Relaxed structures from a DFT study of F on P's site in free-standing monolayer phosphorene

They can include metastable forms and reference structures, such as a clean host or a free molecule. Learned potentials proposed many of the starting structures, and made any amorphous part.

A slab (FP143, charge -1, net moment 1 μB), relaxed in HSE06:
144
Lattice="19.7035 0 0 0 27.4992 0 0 0 18" pbc="T T F"
P 16.298 26.859 7.117
P 18.167 2.723 7.31
P 14.638 25.425 7.271
P 18.042 25.521 7.26
P 13.091 26.997 7.318
P 14.856 2.737 7.388
P 13.07 22.449 7.433
P 16.376 22.47 7.44
P 11.408 25.579 7.41
P 19.4 27.249 7.434
P 11.548 2.721 7.464
P 13.194 4.193 7.5
P 16.523 4.17 7.548
P 9.823 17.912 7.545
P 13.111 17.907 7.533
P 16.404 17.908 7.534
P 19.692 17.914 7.549
P 11.419 20.994 7.479
P 14.732 20.996 7.458
P 18.054 21.042 7.485
P 1.624 21.068 7.529
P 8.131 21.051 7.516
P 6.508 22.547 7.533
P 9.794 22.489 7.475
P 19.687 22.528 7.503
P 3.221 22.58 7.548
P 8.125 25.648 7.517
P 9.805 27.083 7.468
P 8.253 2.715 7.597
P 9.894 4.183 7.561
P 4.966 7.286 7.622
P 8.253 7.288 7.603
P 11.538 7.28 7.594
P 14.826 7.268 7.608
P 3.305 8.735 7.648
P 13.185 8.738 7.614
P 16.463 8.735 7.628
P 6.609 8.758 7.607
P 9.898 8.753 7.604
P 1.653 11.855 7.627
P 4.936 11.857 7.617
P 8.224 11.861 7.605
P 11.506 11.863 7.604
P 14.788 11.862 7.611
P 18.074 11.857 7.622
P 0.012 13.323 7.611
P 3.292 13.323 7.61
P 6.577 13.325 7.601
P 9.862 13.33 7.596
P 13.145 13.331 7.596
P 16.431 13.326 7.603
P 1.631 16.448 7.576
P 4.907 16.448 7.576
P 8.182 16.447 7.568
P 11.467 16.443 7.56
P 14.759 16.442 7.556
P 18.052 16.444 7.564
P 3.268 17.919 7.563
P 6.542 17.919 7.555
P 4.855 21.101 7.55
P 4.794 25.788 7.65
P 6.528 27.165 7.635
P 0.126 4.132 7.711
P 6.604 4.179 7.656
P 1.676 7.253 7.674
P 18.101 7.262 7.656
P 0.039 8.726 7.654
P 5.008 2.667 7.782
P 3.306 4.046 7.819
P 1.482 25.96 7.771
P 3.205 27.335 7.818
P 1.654 2.595 8.09
P 18.398 1.21 8.957
P 16.461 0.174 9.172
P 13.239 0.323 9.404
P 14.927 1.75 9.383
P 14.705 24.777 9.413
P 17.974 24.835 9.405
P 11.625 1.816 9.511
P 13.081 23.3 9.504
P 16.362 23.339 9.495
P 11.454 24.781 9.509
P 9.958 0.378 9.56
P 13.187 4.93 9.616
P 3.253 18.774 9.634
P 6.527 18.778 9.627
P 9.809 18.764 9.618
P 13.104 18.765 9.602
P 16.392 18.772 9.598
P 19.673 18.776 9.615
P 1.612 20.242 9.611
P 4.886 20.249 9.627
P 8.171 20.24 9.607
P 11.453 20.226 9.583
P 14.744 20.235 9.563
P 18.03 20.243 9.577
P 9.807 23.325 9.555
P 3.184 23.426 9.631
P 6.508 23.37 9.617
P 19.614 23.381 9.572
P 8.178 24.809 9.593
P 6.716 0.39 9.747
P 8.348 1.865 9.673
P 16.473 4.912 9.666
P 6.634 5.024 9.731
P 9.912 4.975 9.66
P 11.565 6.422 9.666
P 14.83 6.386 9.672
P 18.066 6.438 9.737
P 5.003 6.512 9.716
P 8.291 6.469 9.691
P 0.023 9.576 9.723
P 3.313 9.577 9.723
P 6.6 9.574 9.696
P 9.882 9.573 9.692
P 13.162 9.569 9.696
P 16.44 9.573 9.706
P 1.666 11.043 9.714
P 4.957 11.044 9.704
P 8.24 11.042 9.693
P 11.522 11.04 9.69
P 14.798 11.042 9.696
P 18.08 11.042 9.707
P 3.283 14.173 9.683
P 6.566 14.169 9.679
P 9.848 14.175 9.674
P 13.131 14.179 9.671
P 16.415 14.179 9.674
P 19.699 14.177 9.68
P 1.639 15.642 9.665
P 4.924 15.64 9.667
P 8.202 15.641 9.661
P 11.486 15.646 9.655
P 14.771 15.648 9.651
P 18.057 15.646 9.657
P 4.865 24.85 9.678
P 1.519 24.885 9.729
P 0.009 4.975 9.771
P 3.372 5.052 9.831
P 1.669 6.45 9.765
P 3.434 0.529 9.946
P 5.137 1.905 9.88
P 2.055 2.213 10.297
F 0.826 1.369 10.883

A slab (FP143), relaxed in HSE06:
144
Lattice="19.7035 0 0 0 27.4992 0 0 0 18" pbc="T T F"
P 1.644 2.629 7.43
P 18.06 2.63 7.428
P 0.001 4.105 7.409
P 4.943 2.657 7.541
P 8.215 2.666 7.543
P 11.489 2.666 7.543
P 14.761 2.657 7.54
P 3.286 4.11 7.454
P 6.576 4.139 7.487
P 9.852 4.139 7.5
P 13.128 4.139 7.486
P 16.418 4.11 7.452
P 1.642 7.26 7.465
P 4.919 7.265 7.465
P 8.21 7.279 7.461
P 11.494 7.279 7.461
P 14.785 7.265 7.465
P 18.062 7.26 7.464
P 0 8.728 7.47
P 3.279 8.735 7.47
P 6.558 8.739 7.469
P 13.145 8.739 7.469
P 16.425 8.735 7.47
P 9.852 8.752 7.461
P 1.641 11.875 7.497
P 4.923 11.875 7.495
P 8.207 11.876 7.493
P 11.496 11.876 7.493
P 14.781 11.875 7.495
P 18.063 11.875 7.497
P 0 13.346 7.513
P 3.282 13.345 7.512
P 6.565 13.345 7.51
P 9.852 13.344 7.51
P 13.139 13.346 7.51
P 16.422 13.345 7.512
P 1.638 16.488 7.561
P 4.922 16.484 7.557
P 8.208 16.48 7.556
P 11.496 16.48 7.556
P 14.782 16.484 7.557
P 18.065 16.488 7.561
P 9.852 17.947 7.586
P 0 17.961 7.592
P 3.281 17.956 7.586
P 6.566 17.951 7.584
P 13.138 17.951 7.584
P 16.423 17.956 7.586
P 1.619 21.131 7.681
P 4.914 21.092 7.658
P 8.208 21.072 7.662
P 11.495 21.072 7.662
P 14.79 21.091 7.658
P 18.084 21.131 7.681
P 6.569 22.544 7.706
P 9.852 22.539 7.698
P 13.135 22.544 7.706
P 3.279 22.577 7.712
P 16.425 22.577 7.713
P 8.2 25.604 7.73
P 11.504 25.604 7.731
P 6.545 27.056 7.708
P 9.852 27.064 7.683
P 13.16 27.056 7.708
P 0 22.628 7.791
P 4.912 25.575 7.774
P 14.792 25.574 7.775
P 3.299 27.073 7.788
P 16.406 27.07 7.787
P 1.475 25.887 8.069
P 18.229 25.885 8.072
P 0.001 0.058 9.082
P 1.537 1.791 9.505
P 18.168 1.791 9.502
P 0 4.921 9.488
P 3.271 4.942 9.524
P 16.433 4.942 9.524
P 13.13 4.992 9.55
P 1.628 6.404 9.53
P 4.906 6.427 9.538
P 14.798 6.427 9.538
P 18.076 6.405 9.53
P 8.207 6.47 9.541
P 11.497 6.469 9.541
P 0 9.552 9.548
P 3.282 9.555 9.55
P 6.564 9.557 9.549
P 9.852 9.561 9.543
P 13.139 9.557 9.549
P 16.422 9.555 9.55
P 6.574 4.992 9.55
P 9.852 5.004 9.561
P 1.64 11.022 9.562
P 4.922 11.025 9.562
P 8.207 11.026 9.559
P 11.497 11.026 9.559
P 14.781 11.025 9.562
P 18.064 11.022 9.562
P 3.282 14.15 9.597
P 6.565 14.148 9.595
P 9.852 14.147 9.595
P 13.138 14.148 9.595
P 16.421 14.15 9.597
P 0 14.15 9.598
P 1.641 15.619 9.62
P 4.924 15.618 9.618
P 8.209 15.615 9.617
P 11.495 15.615 9.617
P 14.78 15.618 9.618
P 18.062 15.619 9.62
P 6.558 0.489 9.741
P 9.852 0.463 9.723
P 13.147 0.489 9.741
P 8.215 1.935 9.656
P 11.49 1.935 9.656
P 4.954 2.008 9.673
P 14.751 2.008 9.672
P 0 18.749 9.684
P 3.279 18.74 9.677
P 6.561 18.734 9.676
P 9.852 18.725 9.68
P 13.142 18.734 9.676
P 16.425 18.74 9.678
P 1.643 20.215 9.721
P 4.921 20.206 9.711
P 8.21 20.195 9.716
P 11.493 20.195 9.716
P 14.782 20.206 9.711
P 18.06 20.214 9.721
P 3.321 0.53 9.782
P 16.384 0.53 9.78
P 3.302 23.293 9.822
P 6.581 23.31 9.806
P 9.852 23.321 9.793
P 13.122 23.309 9.806
P 16.401 23.291 9.824
P 8.212 24.792 9.811
P 11.491 24.792 9.811
P 0 23.317 9.917
P 4.935 24.777 9.851
P 14.768 24.776 9.852
P 1.675 24.76 10.005
P 18.027 24.758 10.008
F 0 27.069 10.591

A slab (FP143, charge -2), relaxed in HSE06:
144
Lattice="19.7035 0 0 0 27.4992 0 0 0 18" pbc="T T F"
P 1.641 7.24 7.614
P 18.064 7.24 7.614
P 4.926 7.269 7.607
P 8.211 7.293 7.594
P 11.493 7.293 7.593
P 14.778 7.27 7.606
P 0.001 8.712 7.6
P 3.272 8.724 7.598
P 16.433 8.724 7.597
P 6.559 8.752 7.586
P 9.852 8.765 7.579
P 13.145 8.752 7.585
P 1.639 11.872 7.589
P 4.919 11.875 7.584
P 8.206 11.881 7.58
P 11.498 11.881 7.58
P 14.785 11.875 7.584
P 18.065 11.872 7.589
P 0 13.344 7.607
P 3.277 13.345 7.604
P 6.56 13.348 7.599
P 9.852 13.349 7.597
P 13.144 13.347 7.599
P 16.427 13.345 7.604
P 1.683 2.631 7.741
P 18.023 2.631 7.741
P 8.213 2.686 7.74
P 11.491 2.686 7.739
P 0.001 4.069 7.683
P 3.292 4.145 7.678
P 16.413 4.146 7.675
P 6.573 4.152 7.692
P 9.852 4.151 7.687
P 13.131 4.152 7.69
P 1.636 16.49 7.675
P 4.916 16.481 7.667
P 8.207 16.466 7.661
P 11.497 16.466 7.661
P 14.788 16.48 7.667
P 18.068 16.49 7.674
P 6.567 17.939 7.704
P 9.852 17.932 7.702
P 13.137 17.939 7.704
P 0 17.965 7.72
P 3.279 17.957 7.711
P 16.425 17.957 7.712
P 4.94 2.681 7.764
P 14.765 2.681 7.761
P 8.207 21.042 7.823
P 11.497 21.042 7.822
P 4.916 21.06 7.823
P 14.788 21.058 7.823
P 1.618 21.117 7.854
P 18.086 21.117 7.854
P 6.569 22.512 7.875
P 9.852 22.504 7.867
P 13.135 22.512 7.874
P 16.415 22.549 7.903
P 0 22.618 7.947
P 3.288 22.55 7.904
P 8.203 25.581 7.929
P 11.501 25.581 7.928
P 6.55 27.026 7.916
P 9.852 27.035 7.882
P 13.154 27.026 7.914
P 4.907 25.57 7.98
P 14.798 25.57 7.978
P 3.296 27.054 8.033
P 16.409 27.052 8.031
P 1.528 25.8 8.203
P 18.178 25.798 8.201
P 0.001 0.099 8.891
P 0 4.949 9.737
P 3.29 4.993 9.737
P 6.578 5.044 9.737
P 13.127 5.044 9.735
P 16.414 4.992 9.735
P 9.853 5.051 9.73
P 1.628 6.437 9.702
P 18.076 6.437 9.701
P 4.917 6.487 9.698
P 8.212 6.515 9.685
P 11.494 6.515 9.685
P 14.788 6.487 9.696
P 0 9.561 9.669
P 3.281 9.568 9.667
P 6.567 9.582 9.658
P 9.852 9.59 9.653
P 13.137 9.582 9.657
P 16.423 9.567 9.666
P 1.638 11.032 9.661
P 4.919 11.041 9.657
P 14.786 11.04 9.656
P 18.066 11.032 9.661
P 8.207 11.053 9.653
P 11.498 11.053 9.652
P 0 14.139 9.697
P 3.28 14.138 9.694
P 6.562 14.136 9.688
P 9.852 14.132 9.687
P 13.142 14.135 9.688
P 16.424 14.137 9.693
P 1.641 15.607 9.728
P 4.921 15.605 9.722
P 8.208 15.598 9.717
P 11.496 15.598 9.717
P 14.783 15.604 9.722
P 18.063 15.607 9.728
P 1.591 1.835 9.801
P 18.114 1.836 9.8
P 8.224 1.93 9.843
P 11.482 1.931 9.841
P 0 18.72 9.825
P 3.277 18.713 9.814
P 6.563 18.687 9.806
P 9.852 18.678 9.806
P 13.141 18.687 9.807
P 16.427 18.712 9.815
P 6.578 0.491 9.933
P 9.853 0.465 9.908
P 13.127 0.491 9.931
P 4.97 1.984 9.886
P 14.736 1.984 9.883
P 8.211 20.146 9.865
P 11.492 20.146 9.865
P 1.642 20.188 9.886
P 4.93 20.166 9.868
P 14.774 20.165 9.868
P 18.062 20.188 9.886
P 3.326 0.543 10.003
P 16.38 0.543 10.001
P 3.309 23.229 10.021
P 16.395 23.228 10.021
P 6.582 23.266 9.978
P 9.852 23.274 9.963
P 13.123 23.265 9.977
P 4.937 24.722 10.044
P 8.215 24.742 9.996
P 11.49 24.742 9.996
P 14.768 24.722 10.043
P 0 23.323 10.067
P 1.702 24.742 10.136
P 18.002 24.743 10.135
F 0.001 27.026 10.421

A slab (FP143), relaxed in rev-vdW-DF2:
144
Lattice="19.8523 0 0 0 27.2467 0 0 0 18" pbc="T T F"
P 16.436 26.653 7.127
P 18.273 2.705 7.235
P 14.767 25.191 7.276
P 18.191 25.287 7.259
P 13.201 26.783 7.324
P 14.957 2.696 7.36
P 13.217 17.774 7.448
P 16.536 17.774 7.447
P 11.518 20.796 7.433
P 14.861 20.805 7.411
P 18.201 20.852 7.434
P 9.878 22.316 7.448
P 13.181 22.278 7.404
P 16.514 22.308 7.416
P 11.509 25.334 7.411
P 19.571 27.03 7.425
P 11.624 2.673 7.451
P 9.955 4.158 7.539
P 13.279 4.173 7.469
P 16.622 4.175 7.495
P 11.617 7.183 7.54
P 14.933 7.172 7.543
P 6.644 8.678 7.544
P 9.962 8.679 7.537
P 13.279 8.667 7.542
P 16.582 8.666 7.549
P 1.662 11.719 7.534
P 4.967 11.719 7.53
P 8.281 11.725 7.515
P 11.592 11.729 7.509
P 14.9 11.729 7.511
P 18.209 11.723 7.522
P 0.01 13.215 7.508
P 3.313 13.213 7.511
P 6.62 13.214 7.505
P 9.933 13.221 7.496
P 13.244 13.224 7.493
P 16.556 13.219 7.499
P 1.647 16.284 7.481
P 4.945 16.284 7.484
P 8.244 16.286 7.476
P 11.558 16.284 7.464
P 14.878 16.282 7.457
P 18.193 16.282 7.465
P 3.295 17.781 7.48
P 6.591 17.784 7.474
P 9.899 17.777 7.463
P 19.845 17.777 7.463
P 1.645 20.868 7.482
P 4.896 20.904 7.504
P 8.199 20.853 7.47
P 3.25 22.408 7.519
P 6.563 22.374 7.506
P 19.85 22.358 7.473
P 8.2 25.392 7.514
P 9.888 26.858 7.47
P 8.304 2.664 7.585
P 0.12 4.111 7.639
P 6.638 4.148 7.631
P 1.682 7.152 7.617
P 4.987 7.179 7.574
P 8.304 7.188 7.555
P 18.233 7.167 7.587
P 0.035 8.653 7.579
P 3.319 8.66 7.585
P 4.842 25.518 7.633
P 6.583 26.928 7.628
P 5.032 2.608 7.767
P 3.307 3.997 7.79
P 1.501 25.698 7.759
P 3.237 27.095 7.78
P 1.635 2.522 8.056
P 18.534 1.279 8.978
P 16.601 0.191 9.219
P 13.342 0.322 9.448
P 15.039 1.781 9.414
P 14.831 24.57 9.45
P 18.131 24.633 9.442
P 11.706 1.833 9.547
P 14.867 20.06 9.545
P 13.196 23.063 9.523
P 16.505 23.11 9.525
P 11.555 24.567 9.542
P 10.032 0.361 9.599
P 13.281 4.877 9.619
P 8.295 10.964 9.646
P 11.606 10.966 9.64
P 14.908 10.968 9.643
P 3.304 14.021 9.626
P 6.614 14.018 9.621
P 9.924 14.025 9.612
P 13.233 14.03 9.608
P 16.541 14.029 9.612
P 19.847 14.025 9.622
P 1.65 15.516 9.61
P 4.959 15.512 9.612
P 8.264 15.514 9.604
P 11.575 15.521 9.594
P 14.887 15.523 9.59
P 18.195 15.521 9.597
P 3.282 18.57 9.603
P 6.579 18.578 9.595
P 9.889 18.562 9.585
P 13.213 18.564 9.567
P 16.527 18.572 9.563
P 19.828 18.574 9.582
P 11.549 20.05 9.565
P 1.629 20.064 9.598
P 4.924 20.073 9.613
P 8.238 20.063 9.59
P 18.176 20.069 9.559
P 6.566 23.126 9.638
P 9.895 23.082 9.575
P 19.776 23.143 9.595
P 8.252 24.589 9.626
P 8.4 1.867 9.704
P 9.979 4.918 9.67
P 16.591 4.855 9.659
P 19.84 4.898 9.748
P 6.671 4.962 9.739
P 8.341 6.436 9.689
P 11.645 6.394 9.661
P 14.938 6.358 9.661
P 18.198 6.403 9.718
P 5.018 6.466 9.713
P 0.015 9.475 9.688
P 3.327 9.475 9.695
P 6.641 9.472 9.663
P 9.954 9.472 9.655
P 13.26 9.47 9.658
P 16.56 9.472 9.665
P 1.669 10.968 9.67
P 4.984 10.966 9.664
P 18.212 10.967 9.656
P 3.217 23.182 9.657
P 4.91 24.633 9.708
P 6.757 0.364 9.777
P 3.376 4.978 9.839
P 1.66 6.4 9.758
P 1.543 24.672 9.769
P 3.448 0.492 9.948
P 5.159 1.901 9.904
P 2.011 2.166 10.306
F 0.803 1.227 10.873

A slab (FP143, charge -1, net moment 1 μB), relaxed in r2SCAN+rVV10:
144
Lattice="19.7268 0 0 0 27.5215 0 0 0 18" pbc="T T F"
P 0 4.081 7.527
P 3.295 4.118 7.548
P 16.432 4.118 7.55
P 1.644 7.257 7.486
P 4.929 7.271 7.489
P 8.221 7.288 7.487
P 11.507 7.288 7.488
P 14.798 7.271 7.49
P 18.083 7.257 7.486
P 0 8.728 7.476
P 3.281 8.737 7.478
P 16.446 8.737 7.478
P 6.568 8.751 7.477
P 9.864 8.763 7.472
P 13.16 8.75 7.477
P 1.642 11.895 7.489
P 4.927 11.896 7.489
P 8.217 11.899 7.489
P 11.511 11.899 7.489
P 14.8 11.896 7.489
P 18.085 11.895 7.49
P 0 13.368 7.518
P 3.284 13.368 7.517
P 6.571 13.369 7.516
P 9.864 13.368 7.516
P 13.156 13.369 7.517
P 16.443 13.368 7.518
P 1.665 2.622 7.58
P 18.062 2.621 7.58
P 6.585 4.137 7.582
P 9.864 4.137 7.591
P 13.143 4.137 7.583
P 1.639 16.52 7.619
P 4.925 16.514 7.615
P 8.217 16.504 7.613
P 11.51 16.504 7.614
P 14.802 16.513 7.615
P 18.088 16.52 7.619
P 4.95 2.66 7.659
P 8.225 2.667 7.658
P 11.503 2.667 7.659
P 14.777 2.659 7.661
P 0 17.994 7.677
P 3.283 17.988 7.671
P 6.574 17.976 7.669
P 9.864 17.971 7.671
P 13.153 17.976 7.67
P 16.443 17.988 7.672
P 1.62 21.148 7.823
P 4.921 21.099 7.797
P 8.218 21.08 7.802
P 11.509 21.079 7.803
P 14.805 21.098 7.799
P 18.106 21.147 7.824
P 9.864 22.544 7.849
P 9.864 27.069 7.835
P 6.578 22.55 7.853
P 13.149 22.55 7.855
P -0.001 22.647 7.926
P 3.287 22.587 7.867
P 16.439 22.586 7.869
P 4.923 25.588 7.925
P 8.214 25.611 7.89
P 11.513 25.611 7.891
P 14.805 25.589 7.927
P 3.308 27.073 7.936
P 6.559 27.059 7.857
P 13.168 27.059 7.859
P 16.42 27.075 7.94
P 1.512 25.859 8.168
P 18.215 25.859 8.171
P 0 0.099 9.003
P 0 4.956 9.595
P 3.282 4.987 9.615
P 6.582 5.037 9.636
P 9.863 5.048 9.643
P 13.145 5.037 9.637
P 16.445 4.988 9.616
P 1.63 6.442 9.581
P 18.098 6.442 9.582
P 4.915 6.476 9.591
P 8.218 6.512 9.592
P 11.509 6.511 9.593
P 14.812 6.476 9.591
P 0 9.568 9.562
P 3.284 9.572 9.563
P 6.573 9.581 9.563
P 9.864 9.587 9.56
P 13.155 9.581 9.563
P 16.443 9.573 9.563
P 1.64 11.039 9.567
P 4.925 11.044 9.567
P 14.802 11.044 9.568
P 18.087 11.039 9.567
P 8.216 11.051 9.567
P 11.511 11.051 9.567
P 0 14.146 9.627
P 3.284 14.145 9.626
P 6.571 14.143 9.625
P 9.864 14.141 9.625
P 13.156 14.143 9.625
P 16.443 14.145 9.627
P 1.569 1.817 9.663
P 18.158 1.817 9.664
P 1.643 15.614 9.675
P 4.928 15.612 9.672
P 8.218 15.608 9.671
P 11.509 15.607 9.671
P 14.799 15.612 9.672
P 18.085 15.614 9.675
P 8.227 1.948 9.787
P 11.5 1.948 9.788
P 4.964 2.007 9.805
P 14.763 2.008 9.807
P 0 18.741 9.798
P 3.281 18.732 9.791
P 6.569 18.716 9.789
P 9.863 18.706 9.793
P 13.158 18.716 9.79
P 16.446 18.732 9.792
P 3.327 0.542 9.92
P 6.574 0.503 9.886
P 9.863 0.48 9.872
P 13.153 0.504 9.888
P 16.4 0.543 9.923
P 1.644 20.208 9.865
P 4.93 20.192 9.851
P 8.22 20.176 9.856
P 11.507 20.176 9.856
P 14.796 20.192 9.853
P 18.083 20.208 9.865
P 3.306 23.291 9.99
P 6.588 23.312 9.967
P 9.863 23.32 9.957
P 13.139 23.311 9.969
P 16.42 23.289 9.993
P 4.942 24.778 10.013
P 8.223 24.792 9.979
P 11.504 24.792 9.98
P 14.785 24.777 10.015
P 0 23.356 10.057
P 1.692 24.789 10.124
P 18.033 24.788 10.125
F 0 27.073 10.528

A slab (FP143, charge -1, net moment 1 μB), relaxed in rev-vdW-DF2:
144
Lattice="19.8523 0 0 0 27.2467 0 0 0 18" pbc="T T F"
P 1.675 2.595 7.531
P 18.177 2.596 7.531
P 0 4.08 7.501
P 3.32 4.113 7.52
P 16.532 4.113 7.52
P 1.655 7.17 7.495
P 4.96 7.184 7.501
P 8.273 7.204 7.5
P 11.579 7.204 7.5
P 14.892 7.184 7.501
P 18.198 7.17 7.495
P 0 8.663 7.496
P 3.302 8.673 7.498
P 6.609 8.687 7.499
P 9.926 8.702 7.493
P 13.244 8.687 7.498
P 16.55 8.673 7.497
P 1.652 11.749 7.505
P 18.201 11.749 7.505
P 4.958 11.75 7.506
P 8.268 11.753 7.507
P 11.584 11.753 7.507
P 14.894 11.75 7.506
P 0 13.245 7.524
P 3.304 13.245 7.524
P 6.612 13.246 7.524
P 9.926 13.244 7.525
P 13.241 13.246 7.524
P 16.548 13.245 7.524
P 4.983 2.626 7.617
P 8.277 2.632 7.622
P 11.575 2.632 7.621
P 14.869 2.626 7.617
P 6.628 4.128 7.563
P 9.926 4.127 7.573
P 13.224 4.128 7.562
P 1.649 16.323 7.586
P 4.955 16.315 7.582
P 8.269 16.303 7.581
P 11.583 16.303 7.581
P 14.897 16.315 7.582
P 18.203 16.323 7.586
P 0 17.821 7.624
P 3.304 17.815 7.618
P 6.616 17.801 7.616
P 9.926 17.795 7.619
P 13.236 17.801 7.616
P 16.548 17.815 7.618
P 8.27 20.847 7.726
P 11.582 20.847 7.726
P 1.63 20.918 7.745
P 4.952 20.868 7.717
P 14.9 20.868 7.717
P 18.222 20.918 7.745
P 6.62 22.342 7.773
P 9.926 22.336 7.769
P 13.232 22.343 7.773
P 0 22.444 7.847
P 3.308 22.382 7.786
P 16.544 22.382 7.786
P 8.267 25.338 7.815
P 11.585 25.338 7.815
P 6.602 26.809 7.79
P 9.926 26.821 7.766
P 13.251 26.809 7.79
P 4.954 25.316 7.856
P 14.899 25.316 7.856
P 3.323 26.821 7.869
P 16.529 26.821 7.869
P 1.52 25.578 8.104
P 18.333 25.578 8.105
P 0 0.125 8.965
P 1.583 1.835 9.65
P 18.269 1.835 9.649
P 0 4.875 9.618
P 3.3 4.9 9.636
P 16.552 4.9 9.636
P 1.641 6.384 9.62
P 4.944 6.417 9.631
P 14.909 6.417 9.631
P 18.211 6.384 9.62
P 8.27 6.459 9.633
P 11.583 6.459 9.633
P 0 9.452 9.62
P 3.304 9.456 9.621
P 6.613 9.465 9.622
P 9.926 9.472 9.619
P 13.239 9.465 9.622
P 16.548 9.456 9.621
P 1.65 10.947 9.622
P 18.202 10.947 9.622
P 4.955 10.953 9.624
P 8.267 10.96 9.625
P 11.585 10.96 9.625
P 14.897 10.953 9.624
P 6.624 4.958 9.665
P 9.926 4.971 9.673
P 13.228 4.958 9.664
P 0 13.996 9.661
P 3.304 13.995 9.66
P 6.611 13.993 9.66
P 9.926 13.99 9.66
P 13.241 13.993 9.66
P 16.548 13.995 9.66
P 1.652 15.489 9.692
P 4.958 15.487 9.689
P 8.27 15.481 9.688
P 11.583 15.481 9.688
P 14.894 15.487 9.689
P 18.2 15.489 9.692
P 9.926 0.447 9.848
P 8.28 1.94 9.777
P 11.573 1.94 9.777
P 4.996 2.001 9.789
P 14.857 2.001 9.788
P 0 18.544 9.772
P 3.302 18.534 9.764
P 6.61 18.516 9.762
P 9.926 18.505 9.766
P 13.242 18.516 9.762
P 16.551 18.534 9.764
P 1.655 20.034 9.83
P 4.962 20.017 9.814
P 8.272 19.998 9.82
P 11.58 19.998 9.82
P 14.89 20.017 9.814
P 18.197 20.034 9.83
P 3.343 0.519 9.897
P 6.616 0.473 9.863
P 13.237 0.473 9.863
P 16.51 0.519 9.897
P 3.333 23.021 9.946
P 16.519 23.021 9.946
P 6.63 23.056 9.921
P 9.926 23.065 9.912
P 13.222 23.056 9.921
P 8.275 24.559 9.938
P 11.577 24.559 9.938
P 0 23.092 10.015
P 4.972 24.541 9.975
P 14.88 24.541 9.975
P 1.709 24.543 10.095
P 18.143 24.542 10.095
F 0 26.792 10.507

A slab (FP143, charge -2), relaxed in rev-vdW-DF2:
144
Lattice="19.8523 0 0 0 27.2467 0 0 0 18" pbc="T T F"
P 1.695 2.608 7.627
P 18.158 2.607 7.626
P 0 4.073 7.6
P 3.327 4.14 7.606
P 6.63 4.136 7.642
P 9.926 4.134 7.648
P 13.222 4.136 7.642
P 16.526 4.139 7.607
P 1.653 7.172 7.567
P 4.964 7.197 7.576
P 8.275 7.221 7.572
P 11.578 7.221 7.572
P 14.889 7.197 7.576
P 18.199 7.172 7.567
P 0 8.666 7.583
P 3.298 8.678 7.583
P 6.61 8.703 7.58
P 9.926 8.721 7.574
P 13.243 8.703 7.58
P 16.554 8.678 7.583
P 1.65 11.75 7.594
P 4.955 11.753 7.594
P 8.267 11.758 7.596
P 11.586 11.758 7.596
P 14.897 11.753 7.594
P 18.203 11.75 7.594
P 0 13.246 7.625
P 3.301 13.246 7.622
P 6.608 13.249 7.62
P 9.926 13.247 7.618
P 13.244 13.249 7.62
P 16.551 13.246 7.622
P 4.982 2.643 7.695
P 8.277 2.642 7.699
P 11.575 2.642 7.698
P 14.871 2.642 7.697
P 1.648 16.319 7.692
P 4.952 16.31 7.685
P 8.27 16.291 7.681
P 11.582 16.291 7.681
P 14.9 16.31 7.685
P 18.205 16.319 7.692
P 0 17.818 7.728
P 3.302 17.811 7.721
P 6.618 17.79 7.716
P 9.926 17.784 7.717
P 13.234 17.79 7.716
P 16.55 17.811 7.721
P 4.956 20.847 7.814
P 8.272 20.83 7.822
P 11.58 20.83 7.822
P 14.896 20.847 7.814
P 1.63 20.904 7.842
P 18.223 20.903 7.842
P 9.926 26.81 7.84
P 6.621 22.324 7.86
P 9.926 22.319 7.855
P 13.231 22.324 7.86
P 0 22.432 7.915
P 3.313 22.362 7.875
P 16.54 22.362 7.874
P 4.947 25.317 7.939
P 8.268 25.328 7.897
P 11.584 25.329 7.897
P 14.903 25.317 7.937
P 6.603 26.796 7.867
P 13.249 26.797 7.866
P 3.318 26.818 7.968
P 16.532 26.818 7.967
P 1.538 25.549 8.156
P 18.314 25.553 8.157
P 19.849 0.134 8.871
P 1.599 1.86 9.734
P 18.253 1.856 9.733
P 0 4.874 9.719
P 3.305 4.91 9.726
P 16.548 4.91 9.726
P 6.624 4.973 9.742
P 9.926 4.983 9.744
P 13.228 4.973 9.742
P 1.639 6.383 9.696
P 4.945 6.431 9.706
P 14.907 6.431 9.707
P 18.214 6.384 9.696
P 8.27 6.469 9.703
P 11.582 6.469 9.703
P 0 9.446 9.714
P 3.303 9.451 9.712
P 6.614 9.469 9.708
P 9.926 9.479 9.704
P 13.238 9.468 9.708
P 16.549 9.451 9.712
P 1.649 10.942 9.712
P 18.203 10.942 9.712
P 4.952 10.951 9.712
P 8.266 10.965 9.714
P 11.587 10.965 9.714
P 14.9 10.951 9.712
P 8.281 1.938 9.85
P 11.571 1.938 9.85
P 0 13.991 9.767
P 3.304 13.988 9.763
P 6.608 13.988 9.759
P 9.926 13.981 9.758
P 13.244 13.988 9.759
P 16.549 13.988 9.763
P 1.653 15.483 9.798
P 4.956 15.483 9.793
P 8.27 15.472 9.789
P 11.583 15.472 9.789
P 14.897 15.483 9.793
P 18.2 15.483 9.798
P 9.926 0.449 9.916
P 6.619 0.477 9.931
P 13.232 0.477 9.931
P 5 1.998 9.865
P 14.851 1.999 9.866
P 0 18.543 9.877
P 3.301 18.534 9.868
P 6.61 18.506 9.862
P 9.926 18.494 9.865
P 13.242 18.506 9.862
P 16.551 18.534 9.868
P 1.655 20.035 9.932
P 4.965 20.013 9.915
P 8.273 19.986 9.919
P 11.579 19.986 9.919
P 14.888 20.013 9.915
P 18.198 20.035 9.932
P 3.339 0.535 9.98
P 16.511 0.534 9.979
P 3.337 22.999 10.032
P 6.628 23.049 10.005
P 13.224 23.049 10.005
P 16.516 23.001 10.031
P 9.926 23.057 9.994
P 8.275 24.549 10.019
P 11.577 24.549 10.019
P 0 23.101 10.077
P 1.718 24.543 10.146
P 4.969 24.53 10.057
P 14.883 24.53 10.055
P 18.135 24.543 10.147
F 0.001 26.793 10.433
